Relaxed structures: HfTiF6

The amount of O in HfTiF6 was varied, by putting it in place of one F atom in cells of 32 and 8 atoms. In each cell the atoms and the lattice relaxed.

HfTiF6 (Fm-3m), spin-polarized, relaxed in LDA (VASP):
{"group": "Fm-3m", "cell": {"a": 8.012}, "sites": [["F", "24e", 0, 0, 0.2484], ["Hf", "4a", 0, 0, 0], ["Ti", "4b", 0, 0, 0.5]]}

HfTiF6 (Fm-3m), spin-polarized, relaxed in OFR2 (VASP):
{"group": "Fm-3m", "cell": {"a": 8.116}, "sites": [["F", "24e", 0, 0, 0.2461], ["Hf", "4a", 0, 0, 0], ["Ti", "4b", 0, 0, 0.5]]}

O substituting for F in HfTiF6 (Fm-3m), 4.17% O, spin-polarized, relaxed in PBEsol (our DFT code):
{"group": "P4mm", "cell": {"a": 8.119, "c": 8.055}, "sites": [["F", "1a", 0, 0, 0.2486], ["F", "1a", 0, 0, 0.7504], ["F", "1b", 0.5, 0.5, 0.7471], ["F", "2c", 0, 0.5, 0.2515], ["F", "2c", 0, 0.5, 0.7482], ["F", "4e", 0, 0.2477, 0.9997], ["F", "4e", 0, 0.2524, 0.4994], ["F", "4f", 0.2472, 0.5, 0.5026], ["F", "4f", 0.25, 0.5, 0.9981], ["Hf", "1a", 0, 0, 0.9995], ["Hf", "1b", 0.5, 0.5, 0.0158], ["Hf", "2c", 0, 0.5, 0.5], ["O", "1b", 0.5, 0.5, 0.2558], ["Ti", "1a", 0, 0, 0.4994], ["Ti", "1b", 0.5, 0.5, 0.486], ["Ti", "2c", 0, 0.5, 0.9996]]}

O substituting for F in HfTiF6 (Fm-3m), 4.17% O, spin-polarized, relaxed in r2SCAN (our DFT code):
{"group": "P4mm", "cell": {"a": 8.164, "c": 8.118}, "sites": [["F", "1a", 0, 0, 0.2467], ["F", "1a", 0, 0, 0.7521], ["F", "1b", 0.5, 0.5, 0.747], ["F", "2c", 0, 0.5, 0.2561], ["F", "2c", 0, 0.5, 0.744], ["F", "4e", 0, 0.2456, 0.9997], ["F", "4e", 0, 0.2547, 0.4992], ["F", "4f", 0.2467, 0.5, 0.5037], ["F", "4f", 0.252, 0.5, 0.997], ["Hf", "1a", 0, 0, 0.9994], ["Hf", "1b", 0.5, 0.5, 0.0166], ["Hf", "2c", 0, 0.5, 0.5003], ["O", "1b", 0.5, 0.5, 0.2552], ["Ti", "1a", 0, 0, 0.4994], ["Ti", "1b", 0.5, 0.5, 0.4854], ["Ti", "2c", 0, 0.5, 0.9995]]}

O substituting for F in HfTiF6 (Fm-3m), 16.7% O, spin-polarized, relaxed in PBEsol (our DFT code):
8
Lattice="0 4.0446 4.0446 3.9339 0 4.0446 3.9339 4.0446 0" pbc="T T T"
F 3.935 4.045 2.021
F 3.935 2.021 4.045
Hf 0.097 4.045 4.045
O 2.023 4.045 4.045
Ti 3.819 4.045 4.045
F 5.86 4.045 4.045
F 3.935 6.069 4.045
F 3.935 4.045 6.069

O substituting for F in HfTiF6 (Fm-3m), 16.7% O, spin-polarized, relaxed in LDA (VASP):
8
Lattice="0 3.9799 3.9799 3.8963 0 3.9799 3.8963 3.9799 0" pbc="T T T"
F 3.895 3.98 1.999
F 3.895 1.999 3.98
Hf 0.091 3.98 3.98
O 1.996 3.98 3.98
Ti 3.793 3.98 3.98
F 5.812 3.98 3.98
F 3.895 5.961 3.98
F 3.895 3.98 5.961

O substituting for F in HfTiF6 (Fm-3m), 16.7% O, spin-polarized, relaxed in r2SCAN (our DFT code):
8
Lattice="0 4.0627 4.0627 3.9394 0 4.0627 3.9394 4.0627 0" pbc="T T T"
F 3.939 4.063 2.019
F 3.939 2.019 4.063
Hf 0.102 4.063 4.063
O 2.024 4.063 4.063
Ti 3.826 4.063 4.063
F 5.867 4.063 4.063
F 3.939 6.106 4.063
F 3.939 4.063 6.106

O substituting for F in HfTiF6 (Fm-3m), 16.7% O, spin-polarized, relaxed in OFR2 (VASP):
8
Lattice="0 4.0381 4.0381 3.9239 0 4.0381 3.9239 4.0381 0" pbc="T T T"
F 3.925 4.038 2.004
F 3.925 2.004 4.038
Hf 0.094 4.038 4.038
O 2.013 4.038 4.038
Ti 3.811 4.038 4.038
F 5.849 4.038 4.038
F 3.925 6.072 4.038
F 3.925 4.038 6.072

O substituting for F in HfTiF6 (Fm-3m), 16.7% O, spin-polarized, relaxed in HSE06 (our DFT code):
8
Lattice="0 4.072 4.072 3.9416 0 4.072 3.9416 4.072 0" pbc="T T T"
F 3.94 4.072 2.023
F 3.94 2.023 4.072
Hf 0.109 4.072 4.072
O 2.024 4.072 4.072
Ti 3.827 4.072 4.072
F 5.869 4.072 4.072
F 3.94 6.121 4.072
F 3.94 4.072 6.121

O substituting for F in HfTiF6 (Fm-3m), 16.7% O, spin-polarized, relaxed in HSE12s (our DFT code):
8
Lattice="0 4.0547 4.0547 3.9287 0 4.0547 3.9287 4.0547 0" pbc="T T T"
F 3.926 4.055 2.017
F 3.926 2.017 4.055
Hf 0.114 4.055 4.055
O 2.015 4.055 4.055
Ti 3.822 4.055 4.055
F 5.848 4.055 4.055
F 3.926 6.092 4.055
F 3.926 4.055 6.092
